Relaxed surfaces of MgRuRhIrGeSi (Pnma)

Miller indices refer to the conventional cell with roughly a = 6.0 Å, b = 4.2 Å, c = 13.0 Å. A slab's termination, or an adsorbate's site, needn't be the most stable one. Unless it was free, the lattice is the bulk crystal's, which may come from another functional.

A (001) slab (4 Ge, 4 Ir, 4 Mg, 4 Rh, 4 Ru and 4 Si atoms), relaxed in r2SCAN:
24
Lattice="4.2165 0 0 0 5.9798 0 0 0 25.3909" pbc="T T F"
Mg 1.054 4.504 7.089
Ge 1.054 1.472 7.205
Ir 3.162 0.167 7.635
Rh 3.162 2.874 7.59
Si 3.162 4.464 9.327
Ru 1.054 2.938 9.513
Si 3.162 1.492 9.629
Ru 1.054 5.846 9.581
Ir 3.162 3.052 11.548
Mg 1.054 1.466 11.606
Ge 1.054 4.477 11.645
Rh 3.162 5.958 11.592
Ge 3.162 1.503 13.746
Rh 1.054 0.022 13.799
Ir 1.054 2.928 13.843
Mg 3.162 4.514 13.785
Ru 3.162 0.133 15.81
Si 1.054 4.488 15.762
Ru 3.162 3.042 15.878
Si 1.054 1.516 16.064
Rh 1.054 3.106 17.801
Ir 1.054 5.813 17.756
Ge 3.162 4.508 18.186
Mg 3.162 1.475 18.302
